Relaxed structures: Im-3m Ta(111) on P6/mmm YbSi2(11-20)

3 cells of Ta(111) on 2 of YbSi2(11-20), with [11-2] along [1-101]; the film is strained by +3.9% and −0.9% in the plane and −1.3% along its normal. The learned potential PET-MAD placed the film on the substrate, for up to three pairs of terminations. DFT then relaxed up to 6 Å on each side of the interface, with the rest of the substrate held and the rest of the film rigid, and the same atoms of each slab alone.

The interface (Si24Ta39Yb12), relaxed in r2SCAN+rVV10:
75
Lattice="4.191 6.9214 0 -4.191 6.9214 0 0 0 38.4" pbc="T T F"
Yb 0 3.473 7.538
Si -2.098 5.762 7.534
Si 2.094 5.762 7.534
Si -2.096 8.11 7.539
Si 2.095 8.11 7.539
Yb 0 10.395 7.538
Yb -0.001 0.011 9.567
Si -2.098 4.644 9.582
Si 2.093 4.644 9.582
Yb -0.001 6.932 9.567
Si -2.099 9.222 9.586
Si 2.092 9.222 9.586
Yb 0 3.467 11.642
Si -2.088 5.763 11.625
Si 2.103 5.763 11.625
Si -2.095 8.088 11.624
Si 2.096 8.088 11.624
Yb 0 10.388 11.642
Si -2.143 4.627 13.625
Si 2.121 4.628 13.642
Si -2.066 9.224 13.638
Si 2.054 9.22 13.625
Yb -0.011 6.924 13.66
Yb 4.18 6.926 13.66
Yb 0.044 3.466 15.638
Si -2.177 5.671 15.703
Si 2.146 5.736 15.697
Si -2.048 8.115 15.691
Si 2.012 8.181 15.706
Yb -0.006 0.204 17.327
Yb -0.011 6.735 17.325
Yb 0.422 10.39 17.314
Si 1.824 4.641 18.238
Si -2.366 9.227 18.251
Si -2.16 5.612 19.06
Si 2.03 8.249 19.058
Ta -0.434 3.469 19.442
Ta -0.557 8.219 19.842
Ta -0.559 12.559 19.841
Ta 0.813 5.843 20.449
Ta -3.378 8.014 20.451
Ta 1.089 10.39 20.592
Ta -1.937 10.39 21.271
Ta -1.857 5.823 21.617
Ta 2.333 8.035 21.616
Ta -0.469 3.469 22.344
Ta -0.476 8.117 22.492
Ta -0.476 12.664 22.492
Ta 0.918 5.748 23.361
Ta -3.273 8.111 23.361
Ta 0.974 10.39 23.403
Ta -1.872 10.39 24.278
Ta -1.847 5.769 24.368
Ta 2.344 8.089 24.367
Ta -0.486 3.469 25.254
Ta -0.486 8.083 25.254
Ta -0.486 12.697 25.254
Ta 0.923 5.775 26.205
Ta -3.268 8.082 26.205
Ta 0.923 10.39 26.205
Ta -1.864 5.774 27.146
Ta 2.327 8.082 27.146
Ta -1.864 10.389 27.146
Ta -0.453 3.468 28.035
Ta -0.453 8.082 28.035
Ta -0.453 12.697 28.035
Ta 0.953 5.772 29.142
Ta -3.239 8.079 29.142
Ta 0.952 10.387 29.142
Ta -1.827 5.77 29.866
Ta 2.364 8.077 29.866
Ta -1.827 10.384 29.866
Ta -0.406 3.467 30.595
Ta -0.406 8.081 30.595
Ta -0.406 12.696 30.595

The strained slab of Im-3m Ta(111) alone (Ta39), relaxed in r2SCAN+rVV10:
39
Lattice="4.191 6.9214 0 -4.191 6.9214 0 0 0 24" pbc="T T F"
Ta -0.497 3.474 6.733
Ta -0.499 8.089 6.733
Ta -0.499 12.702 6.733
Ta 0.889 5.781 7.42
Ta -3.302 8.088 7.42
Ta 0.89 10.395 7.42
Ta -1.918 5.78 8.17
Ta 2.273 8.087 8.17
Ta -1.918 10.395 8.169
Ta -0.505 3.473 9.27
Ta -0.505 8.087 9.27
Ta -0.505 12.701 9.27
Ta 0.916 5.779 10.176
Ta -3.275 8.087 10.176
Ta 0.916 10.394 10.176
Ta -1.883 5.779 11.066
Ta 2.308 8.086 11.066
Ta -1.883 10.393 11.066
Ta -0.482 3.472 11.996
Ta -0.482 8.086 11.996
Ta -0.482 12.7 11.996
Ta 0.928 5.778 12.948
Ta -3.263 8.085 12.948
Ta 0.928 10.393 12.948
Ta -1.86 5.777 13.889
Ta 2.331 8.084 13.889
Ta -1.86 10.392 13.889
Ta -0.449 3.471 14.777
Ta -0.448 8.085 14.777
Ta -0.449 12.7 14.777
Ta 0.957 5.775 15.885
Ta -3.234 8.082 15.885
Ta 0.957 10.389 15.885
Ta -1.823 5.773 16.608
Ta 2.369 8.08 16.608
Ta -1.822 10.387 16.608
Ta -0.402 3.47 17.338
Ta -0.402 8.084 17.338
Ta -0.402 12.699 17.338
